Relaxed structures from a DFT study of randomly placed Si atoms on Cu sites in Cu (Fm-3m); 5.8 per 100 lattice sites

They can include metastable forms, forms that only their symmetry keeps from distorting, and reference structures, such as a clean host or a free molecule. Many lattices were held, and may come from another functional. Learned potentials proposed many of the starting structures, and made any amorphous part.

A periodic cell (196 Cu and 12 Si atoms), relaxed in PBEsol with the lattice free:
208
Lattice="3.5672 -8.9069 8.929 3.5517 -7.1219 -10.7051 12.4892 5.3558 0.0099" pbc="T T T"
Cu 5.339 -7.124 -8.915
Cu 7.12 -5.359 -8.899
Cu 10.666 -5.321 -8.905
Cu 12.485 -3.552 -8.92
Cu 16.033 -3.556 -8.916
Cu 14.254 -1.77 -8.924
Cu 8.825 -3.487 -8.821
Cu 5.322 -8.91 -7.158
Cu 14.262 0.02 -7.154
Cu 8.9 -8.902 -7.116
Cu 7.12 -7.161 -7.115
Cu 3.538 -7.132 -7.142
Cu 10.679 -7.104 -7.117
Cu 5.318 -5.366 -7.12
Cu 8.891 -5.363 -7.118
Cu 12.474 -5.327 -7.136
Cu 16.041 -5.337 -7.119
Si 7.062 -3.666 -7.073
Cu 14.262 -3.553 -7.122
Cu 10.707 -3.549 -7.127
Cu 12.51 -1.766 -7.101
Cu 8.88 -10.708 -5.361
Cu 10.704 -8.936 -5.368
Cu 12.491 -7.1 -5.356
Cu 8.903 -3.523 -5.375
Cu 7.151 -1.79 -5.393
Cu 5.334 -10.677 -5.334
Cu 7.11 -8.906 -5.339
Cu 5.304 -7.133 -5.335
Si 8.911 -7.132 -5.341
Cu 16.037 -7.122 -5.336
Cu 7.128 -5.362 -5.325
Cu 3.547 -5.342 -5.348
Cu 10.681 -5.332 -5.349
Cu 14.264 -5.334 -5.346
Cu 5.343 -3.554 -5.341
Cu 12.477 -3.559 -5.338
Cu 16.042 -3.552 -5.328
Cu 10.712 -1.758 -5.322
Cu 14.272 -1.771 -5.331
Cu 12.49 0.024 -5.342
Cu 8.904 -12.465 -3.57
Cu 7.114 -10.682 -3.566
Cu 10.695 -10.68 -3.578
Si 5.339 -8.895 -3.563
Cu 8.932 -8.901 -3.579
Cu 12.478 -8.902 -3.564
Cu 3.542 -7.121 -3.555
Cu 7.127 -7.136 -3.573
Cu 10.693 -7.125 -3.581
Cu 14.266 -7.114 -3.574
Cu 5.356 -5.32 -3.56
Cu 8.909 -5.345 -3.575
Cu 12.471 -5.346 -3.558
Cu 16.052 -5.328 -3.555
Cu 3.549 -3.561 -3.569
Cu 10.694 -3.55 -3.569
Cu 5.356 -1.775 -3.564
Cu 12.495 -1.753 -3.556
Cu 7.133 0.001 -3.563
Si 14.268 0.019 -3.598
Cu 14.272 -10.681 -3.525
Cu 16.037 -8.907 -3.541
Cu 17.822 -7.139 -3.55
Cu 14.238 -3.577 -3.547
Cu 7.139 -3.547 -3.532
Cu 8.907 -1.775 -3.531
Cu 10.679 0.021 -3.548
Cu 12.502 1.789 -3.549
Cu 8.911 -14.241 -1.775
Cu 7.127 -12.47 -1.782
Cu 10.688 -12.458 -1.783
Cu 5.34 -10.673 -1.793
Cu 8.892 -10.679 -1.795
Si 16.044 -10.675 -1.759
Cu 7.118 -8.896 -1.788
Cu 10.696 -8.876 -1.783
Cu 14.26 -8.901 -1.76
Cu 17.822 -8.902 -1.764
Cu 5.337 -7.131 -1.792
Cu 8.908 -7.122 -1.764
Cu 12.487 -7.125 -1.772
Cu 16.039 -7.092 -1.762
Cu 7.13 -5.369 -1.784
Cu 3.55 -5.342 -1.784
Cu 10.694 -5.337 -1.786
Cu 14.261 -5.341 -1.766
Cu 1.782 -3.576 -1.782
Cu 5.334 -3.551 -1.783
Cu 8.92 -3.559 -1.777
Cu 12.478 -3.549 -1.774
Cu 16.05 -3.547 -1.779
Cu 3.543 -1.774 -1.783
Si 7.122 -1.764 -1.78
Cu 10.724 -1.769 -1.773
Cu 14.261 -1.751 -1.775
Cu 5.359 0.007 -1.775
Cu 8.9 0.01 -1.775
Cu 12.5 0.019 -1.773
Cu 10.697 1.792 -1.77
Cu 12.493 3.571 -1.772
Cu 14.24 -12.45 -1.742
Cu 12.446 -10.683 -1.749
Si 10.629 -10.62 -0.08
Cu 7.13 -14.248 0.002
Cu 8.928 -12.464 0.014
Cu 7.107 -10.681 0.002
Cu 14.286 -10.7 0.031
Cu 5.338 -8.897 0.024
Cu 8.901 -8.897 0.011
Cu 12.49 -8.905 0.02
Cu 16.042 -8.891 0.008
Cu 3.551 -7.112 -0.002
Cu 7.128 -7.126 0.015
Cu 10.683 -7.092 0.011
Si 14.267 -7.11 0.009
Cu 17.851 -7.106 0.004
Cu 5.364 -5.346 -0.004
Cu 8.908 -5.332 0.006
Cu 12.485 -5.335 0.004
Cu 16.052 -5.326 0.012
Cu 3.55 -3.574 -0.001
Cu 10.703 -3.557 0.01
Cu 7.123 -3.548 -0.036
Cu 14.27 -3.543 0.003
Cu 1.783 -1.763 0
Cu 5.347 -1.779 -0.006
Cu 8.905 -1.775 -0.006
Cu 12.494 -1.756 0.013
Cu 0.021 0 -0.001
Cu 3.568 0.016 -0.003
Cu 7.128 0.001 0.009
Cu 10.681 0.008 0.008
Cu 5.348 1.813 0.022
Cu 8.91 1.768 0.021
Cu 12.492 1.784 0.007
Cu 10.702 3.57 0.01
Si 14.274 0.012 0.054
Cu 7.112 -12.462 1.793
Cu 5.343 -10.681 1.797
Cu 8.936 -10.704 1.767
Cu 7.136 -8.909 1.794
Cu 10.722 -8.91 1.763
Cu 14.287 -8.864 1.796
Cu 5.343 -7.123 1.791
Cu 8.919 -7.111 1.801
Cu 12.496 -7.092 1.785
Cu 16.05 -7.103 1.785
Cu 3.561 -5.347 1.793
Cu 7.132 -5.331 1.791
Cu 10.697 -5.33 1.801
Cu 14.27 -5.335 1.786
Cu 1.775 -3.571 1.78
Cu 5.331 -3.558 1.775
Cu 8.903 -3.558 1.769
Cu 12.484 -3.553 1.792
Cu 16.049 -3.546 1.798
Cu 3.568 -1.78 1.776
Cu 7.131 -1.785 1.814
Cu 10.692 -1.778 1.789
Cu 14.27 -1.767 1.802
Cu 5.349 -0.004 1.768
Cu 8.904 -0.004 1.809
Cu 12.486 0.009 1.796
Cu 10.708 1.783 1.796
Si 12.587 -10.605 1.853
Si 7.068 -3.563 3.519
Cu 5.341 -12.461 3.572
Cu 7.141 -10.681 3.575
Cu 5.35 -8.901 3.575
Cu 8.933 -8.915 3.559
Cu 12.478 -8.884 3.586
Cu 3.567 -7.126 3.577
Cu 7.139 -7.138 3.575
Cu 10.698 -7.115 3.57
Cu 14.275 -7.107 3.61
Cu 5.349 -5.346 3.568
Cu 8.904 -5.294 3.591
Cu 12.492 -5.338 3.578
Cu 16.049 -5.331 3.585
Cu 3.537 -3.56 3.568
Cu 10.717 -3.558 3.581
Cu 14.271 -3.555 3.571
Cu 8.911 -1.823 3.593
Cu 12.486 -1.773 3.577
Cu 10.701 -0.005 3.572
Cu 14.267 0.01 3.608
Cu 7.152 -5.311 5.34
Cu 5.347 -10.662 5.358
Cu 7.144 -8.901 5.36
Cu 5.358 -7.117 5.356
Cu 8.92 -7.139 5.351
Cu 12.474 -7.103 5.375
Cu 3.56 -5.351 5.358
Cu 10.7 -5.329 5.362
Cu 14.276 -5.337 5.378
Si 8.986 -3.559 5.424
Cu 12.512 -3.562 5.354
Cu 16.046 -3.548 5.372
Cu 10.709 -1.789 5.364
Cu 14.267 -1.781 5.369
Cu 5.353 -8.892 7.139
Cu 3.567 -7.132 7.143
Cu 7.145 -7.114 7.138
Cu 8.922 -5.334 7.139
Cu 10.696 -7.095 7.162
Cu 12.482 -5.328 7.172
Cu 14.268 -3.557 7.168

A periodic cell (196 Cu and 12 Si atoms), relaxed in PBEsol with the lattice free:
208
Lattice="3.5771 -7.1311 -10.6998 -10.7018 3.5676 -7.1246 7.1421 10.7019 -3.5742" pbc="T T T"
Cu -3.538 1.825 -19.591
Cu -1.766 3.584 -19.646
Cu 0.024 5.36 -19.62
Cu -5.344 -1.77 -17.874
Si -3.566 3.582 -17.877
Cu -3.553 -0.001 -17.824
Cu -1.766 1.832 -17.813
Cu 0.041 3.572 -17.832
Cu -1.767 5.321 -17.819
Cu 1.803 5.359 -17.835
Cu 5.366 5.353 -17.832
Cu 0.015 7.136 -17.832
Cu -5.342 -3.554 -16.057
Cu -7.119 -1.776 -16.05
Cu -3.567 -1.787 -16.053
Cu -1.774 -0.01 -16.053
Cu -3.543 1.836 -16.068
Cu -3.539 5.309 -16.062
Cu 1.79 7.141 -16.051
Cu -1.766 7.158 -16.055
Si 0.023 8.918 -16.057
Cu -1.759 10.67 -16.052
Cu -5.339 0.009 -16.035
Cu 1.781 0.002 -16.047
Cu 0.015 1.798 -16.048
Cu 3.566 1.782 -16.044
Cu 5.366 3.534 -16.037
Si -1.705 3.571 -15.982
Cu 1.826 3.572 -16.043
Cu 0.017 5.332 -16.047
Cu 3.587 5.353 -16.049
Cu -3.582 -3.56 -14.261
Si 0.006 -3.569 -14.267
Cu -5.35 -1.777 -14.254
Cu -1.772 -1.79 -14.273
Cu 1.794 -1.789 -14.25
Cu -7.127 0.008 -14.257
Cu -3.554 0.007 -14.275
Cu 0.005 0.015 -14.26
Cu 3.574 0.008 -14.288
Cu -5.335 1.791 -14.269
Cu -1.778 1.793 -14.268
Cu 1.769 1.785 -14.251
Cu 7.134 3.536 -14.281
Cu 3.581 3.56 -14.254
Cu -1.774 5.355 -14.269
Cu 1.803 5.355 -14.263
Cu 5.36 5.368 -14.265
Cu -3.559 7.129 -14.272
Cu 0.015 7.139 -14.276
Cu 3.578 7.141 -14.271
Cu -1.76 8.914 -14.272
Cu 1.789 8.924 -14.275
Si 5.306 1.793 -14.217
Cu -3.546 3.572 -14.248
Cu 0.022 3.575 -14.242
Cu -0.026 -5.331 -12.483
Cu -1.782 -3.56 -12.487
Cu 1.772 -3.574 -12.488
Cu -3.543 -1.775 -12.482
Cu -0.004 -1.797 -12.489
Cu 3.592 -1.75 -12.48
Cu -5.355 0.001 -12.479
Cu -1.779 0.002 -12.487
Cu 1.783 -0.004 -12.474
Cu 5.352 0.038 -12.493
Cu -7.133 1.815 -12.496
Cu -3.563 1.775 -12.473
Cu -0.001 1.788 -12.471
Cu 3.558 1.779 -12.452
Cu 7.14 1.783 -12.465
Cu -5.316 3.568 -12.474
Cu -1.778 3.574 -12.452
Cu 1.793 3.575 -12.474
Cu 5.363 3.56 -12.484
Cu 8.931 3.555 -12.489
Cu 7.155 5.342 -12.493
Cu -3.559 5.362 -12.478
Cu 0.007 5.363 -12.482
Cu 3.577 5.354 -12.483
Cu -5.354 7.13 -12.476
Cu -1.773 7.13 -12.486
Cu 1.798 7.138 -12.481
Cu 5.357 7.137 -12.48
Cu -3.534 8.921 -12.489
Cu 0.011 8.895 -12.464
Cu 3.57 8.926 -12.483
Cu -1.754 10.706 -12.492
Cu 3.595 -3.6 -10.759
Cu 1.783 -5.358 -10.705
Cu 0 -3.564 -10.671
Cu -1.785 -1.784 -10.691
Cu 1.79 -1.797 -10.712
Cu 5.356 -1.764 -10.704
Cu -7.128 -0.002 -10.698
Cu -3.567 0 -10.69
Cu -0.022 -0.009 -10.702
Si 3.536 0.005 -10.705
Cu -8.904 1.78 -10.702
Cu -5.356 1.782 -10.688
Cu -1.78 1.782 -10.693
Cu 1.776 1.789 -10.695
Cu 5.354 1.782 -10.669
Cu -7.136 3.569 -10.683
Cu -3.561 3.568 -10.689
Cu 0.008 3.575 -10.691
Cu 3.578 3.591 -10.697
Cu 7.151 3.581 -10.697
Cu -5.338 5.354 -10.694
Cu -1.781 5.36 -10.692
Cu 1.785 5.357 -10.697
Cu 5.366 5.351 -10.712
Cu 8.942 5.354 -10.711
Cu -3.562 7.146 -10.7
Cu 0.005 7.132 -10.691
Cu 3.578 7.133 -10.706
Cu 7.154 7.132 -10.708
Cu -5.362 8.929 -10.715
Cu -1.775 8.919 -10.695
Cu 1.79 8.921 -10.699
Cu -3.549 10.695 -10.704
Cu 0.008 10.711 -10.706
Cu -1.766 12.479 -10.7
Cu 1.801 -3.566 -8.923
Cu 0.006 -1.782 -8.911
Cu 3.571 -1.787 -8.937
Cu -5.358 0.008 -8.91
Cu -1.776 -0.003 -8.903
Cu 1.787 -0.007 -8.949
Cu 5.332 -0.002 -8.928
Si -7.132 1.781 -8.914
Cu -3.542 1.783 -8.912
Cu 0 1.783 -8.913
Cu 3.563 1.779 -8.926
Cu -8.912 3.539 -8.892
Cu -5.354 3.56 -8.917
Cu -1.775 3.573 -8.917
Cu 1.789 3.571 -8.907
Cu 5.364 3.563 -8.915
Cu 7.119 5.349 -8.919
Cu -7.104 5.385 -8.911
Cu -3.566 5.354 -8.913
Cu 0.007 5.356 -8.906
Cu 3.581 5.356 -8.933
Cu -1.78 7.136 -8.911
Cu 1.791 7.132 -8.92
Cu 5.366 7.136 -8.925
Cu -5.316 7.161 -8.906
Cu -3.56 8.926 -8.914
Cu 0.007 8.921 -8.921
Cu 3.58 8.911 -8.949
Cu -1.77 10.702 -8.914
Cu 1.793 10.708 -8.927
Cu 0.009 12.489 -8.901
Cu 1.799 8.915 -7.156
Cu 5.377 8.911 -7.159
Cu -1.771 -1.783 -7.13
Cu 1.793 -1.781 -7.138
Cu -3.567 0.009 -7.13
Cu 0.018 -0.001 -7.128
Cu 3.566 0.003 -7.121
Cu -5.355 1.788 -7.136
Cu -1.772 1.787 -7.125
Cu 1.789 1.773 -7.139
Cu 5.36 1.779 -7.141
Cu -7.131 3.564 -7.133
Cu -3.559 3.565 -7.146
Cu 0.001 3.574 -7.13
Cu 3.574 3.557 -7.138
Cu -5.34 5.346 -7.126
Cu 5.345 5.348 -7.124
Cu -1.785 5.351 -7.129
Cu 1.801 5.365 -7.121
Cu -3.565 7.138 -7.123
Cu 0.007 7.137 -7.129
Cu 3.578 7.135 -7.128
Cu 7.15 7.125 -7.147
Cu -1.773 8.914 -7.132
Cu 0.014 10.698 -7.132
Cu 3.569 10.688 -7.145
Cu 0.028 -1.778 -5.352
Cu 0.025 1.787 -5.36
Cu 1.791 3.581 -5.368
Si 3.571 5.314 -5.355
Cu 5.347 7.124 -5.358
Cu 1.801 7.167 -5.351
Si 3.625 8.95 -5.421
Cu 7.146 8.888 -5.366
Cu 5.345 10.696 -5.365
Cu -1.795 0.004 -5.35
Si 1.779 0.004 -5.34
Cu -3.567 1.795 -5.34
Cu 3.558 1.752 -5.339
Cu -5.346 3.564 -5.342
Cu -1.773 3.562 -5.33
Cu -3.558 5.339 -5.334
Cu -0.016 5.352 -5.339
Cu 0.012 0.004 -3.566
Cu -1.781 1.79 -3.565
Cu 3.574 3.568 -3.565
Cu 1.807 5.35 -3.579
Cu 3.552 7.184 -3.618
Cu 5.371 8.92 -3.59
Cu 1.783 1.789 -3.522
Cu 0.045 3.557 -3.513
Si -0.053 1.723 -1.787
Si 1.855 3.639 -1.782
Cu 0.004 0.003 -0.009

A periodic cell (196 Cu and 12 Si atoms), relaxed in PBEsol with the lattice free:
208
Lattice="0.005 7.1372 10.7375 0.0021 -10.6955 7.1514 14.2592 0.0012 0.006" pbc="T T T"
Cu 7.136 -0.005 0.01
Cu 10.691 0 0.015
Cu 0.02 -1.787 1.783
Cu 3.57 -1.783 1.792
Cu 7.11 -1.787 1.797
Si 10.694 -1.782 1.797
Cu 1.789 -0.007 1.795
Cu 5.35 0.017 1.789
Cu 8.92 -0.01 1.794
Cu 12.465 -0.014 1.797
Cu 5.346 -5.351 3.579
Cu 1.79 -5.336 3.577
Cu 8.912 -5.344 3.582
Cu 12.476 -5.333 3.576
Cu 3.568 -3.568 3.561
Cu 7.126 -3.572 3.588
Cu 10.692 -3.558 3.568
Cu 0.006 -3.542 3.587
Cu 1.796 -1.789 3.585
Cu 5.349 -1.779 3.58
Cu 8.912 -1.788 3.568
Cu 12.467 -1.786 3.591
Cu 3.569 0.01 3.572
Cu 7.127 0.017 3.562
Cu 10.702 -0.004 3.576
Cu 14.254 -0.038 3.6
Cu 1.778 1.79 3.577
Cu 5.352 1.797 3.568
Cu 8.916 1.794 3.573
Cu 12.487 1.779 3.59
Cu 8.915 -7.131 5.345
Cu 0.003 -5.356 5.336
Cu 1.785 -0.001 5.344
Cu 8.9 0.009 5.333
Cu 1.796 -7.131 5.359
Cu 5.315 -7.129 5.37
Cu 12.476 -7.128 5.364
Cu 7.124 -5.36 5.376
Cu 3.559 -5.341 5.391
Cu 10.702 -5.333 5.372
Cu 1.794 -3.554 5.381
Cu 5.34 -3.574 5.376
Cu 8.909 -3.571 5.375
Cu 12.477 -3.55 5.368
Si 0.007 -1.778 5.375
Cu 3.595 -1.777 5.372
Cu 7.13 -1.783 5.357
Cu 10.662 -1.784 5.387
Cu 5.348 0.011 5.362
Cu 12.482 -0.012 5.381
Cu 0.001 1.795 5.394
Cu 3.569 1.784 5.364
Cu 7.128 1.791 5.369
Cu 10.7 1.773 5.366
Cu 1.782 3.569 5.38
Cu 8.921 3.566 5.405
Cu 12.484 3.574 5.382
Si 7.119 -7.131 7.097
Cu 14.241 -7.121 7.141
Cu 1.776 -5.348 7.15
Cu 14.241 -3.531 7.14
Cu 7.117 0.003 7.139
Cu 10.678 0.005 7.147
Cu 1.765 -8.921 7.155
Cu 5.344 -8.907 7.155
Cu 8.921 -8.87 7.174
Cu 12.488 -8.918 7.163
Si 3.506 -7.17 7.159
Cu 10.736 -7.125 7.167
Cu 5.342 -5.35 7.153
Cu 8.916 -5.389 7.165
Cu 12.482 -5.332 7.16
Cu 7.154 -3.554 7.161
Cu 10.687 -3.561 7.17
Si 3.568 -3.522 7.153
Cu 1.787 -1.767 7.156
Cu 5.355 -1.78 7.158
Cu 8.906 -1.769 7.163
Cu 12.469 -1.77 7.166
Cu 0.008 -0.006 7.15
Cu 3.563 0.024 7.159
Cu 1.786 1.786 7.165
Cu 5.351 1.792 7.157
Cu 8.913 1.777 7.166
Cu 12.473 1.779 7.171
Cu 3.569 3.569 7.156
Cu 7.132 3.573 7.161
Cu 10.704 3.558 7.169
Cu 14.26 3.574 7.212
Cu 3.552 -8.897 8.936
Cu 7.146 -8.861 8.923
Cu 1.731 -7.115 8.948
Cu 5.328 -7.127 8.914
Cu 3.576 -5.359 8.92
Cu 7.141 -5.392 8.924
Si 14.258 -5.272 8.885
Cu 1.794 -3.584 8.93
Cu 5.344 -3.572 8.933
Cu 3.557 -1.784 8.941
Si 1.798 0.005 8.94
Cu 5.342 0.006 8.945
Si 8.858 0.003 8.895
Cu 0.016 1.744 8.948
Cu 3.559 1.795 8.949
Cu 7.138 1.783 8.949
Cu 5.358 3.564 8.948
Cu 3.599 5.354 8.943
Cu 7.138 5.357 8.95
Cu 10.674 5.365 8.927
Cu 0.003 -8.955 8.953
Cu 10.713 -8.875 8.953
Si 8.972 -7.123 9.001
Cu 12.561 -7.112 8.972
Cu 10.689 -5.358 8.955
Cu 8.916 -3.569 8.954
Cu 12.474 -3.548 8.95
Cu 7.131 -1.777 8.954
Cu 0.021 -1.743 8.963
Cu 10.679 -1.746 8.962
Cu 12.469 0.005 8.963
Cu 10.679 1.756 8.972
Cu 1.786 3.599 8.953
Cu 8.918 3.586 8.95
Cu 12.472 3.56 8.961
Si 14.255 5.358 8.956
Cu 3.578 -7.117 10.741
Cu 7.142 -7.126 10.749
Cu 1.745 -5.363 10.714
Cu 8.91 -5.351 10.743
Cu 5.358 -5.347 10.724
Cu 12.527 -5.349 10.725
Cu 3.559 -3.581 10.747
Cu 7.133 -3.565 10.722
Cu 10.706 -3.583 10.74
Cu 0.009 -3.539 10.719
Cu 1.8 -1.776 10.738
Cu 5.339 -1.791 10.732
Cu 12.477 -1.773 10.745
Cu 8.931 -1.735 10.726
Cu 3.558 0.003 10.726
Cu 7.12 0.006 10.734
Cu 8.93 1.747 10.728
Cu 1.789 1.789 10.731
Cu 5.349 1.791 10.736
Cu 12.48 1.786 10.745
Cu 3.574 3.576 10.738
Cu 7.144 3.563 10.737
Cu 10.695 3.593 10.746
Cu 14.257 3.572 10.724
Cu 1.788 5.353 10.731
Cu 5.362 5.352 10.741
Cu 8.916 5.357 10.748
Cu 12.475 5.354 10.734
Cu 3.574 7.119 10.74
Cu 14.259 7.127 10.735
Si 0.007 -7.189 10.793
Cu 10.705 -7.117 10.758
Cu 0.04 0.006 10.753
Si 10.755 0.006 10.797
Cu 5.352 -7.12 12.518
Cu 0.007 -5.356 12.521
Cu 3.56 -5.343 12.523
Cu 7.135 -5.335 12.525
Cu 10.711 -5.34 12.532
Cu 1.781 -3.567 12.52
Cu 5.351 -3.564 12.525
Cu 8.918 -3.552 12.51
Cu 12.49 -3.566 12.53
Cu 0.009 -1.791 12.528
Cu 3.572 -1.782 12.524
Cu 7.134 -1.784 12.512
Cu 10.7 -1.771 12.523
Cu 5.348 0.003 12.511
Cu 8.925 0.002 12.549
Cu 12.504 0.006 12.543
Cu 0.004 1.811 12.529
Cu 3.574 1.787 12.517
Cu 7.142 1.79 12.522
Cu 10.698 1.764 12.527
Cu 1.79 3.569 12.516
Cu 5.357 3.569 12.528
Cu 8.922 3.569 12.522
Cu 12.473 3.587 12.527
Cu 1.791 0.009 12.551
Cu 1.786 -5.341 14.319
Cu 5.357 -5.34 14.306
Cu 8.914 -5.329 14.308
Cu 12.487 -5.346 14.326
Cu 0.006 -3.577 14.321
Cu 3.57 -3.559 14.313
Cu 7.136 -3.551 14.316
Cu 10.701 -3.548 14.307
Cu 1.79 -1.788 14.313
Cu 5.352 -1.777 14.313
Cu 8.915 -1.782 14.313
Cu 12.485 -1.784 14.316
Cu 0.01 0.005 14.31
Cu 3.574 0.009 14.296
Cu 7.125 0.003 14.289
Cu 10.707 0.002 14.342
Cu 1.782 -3.571 16.102
Cu 5.362 -3.553 16.1
Cu 12.487 -3.564 16.105
Cu 8.912 -3.542 16.113
Cu 0.008 -1.758 16.092
Cu 3.566 -1.784 16.108
Cu 7.131 -1.758 16.11
Cu 10.705 -1.785 16.115
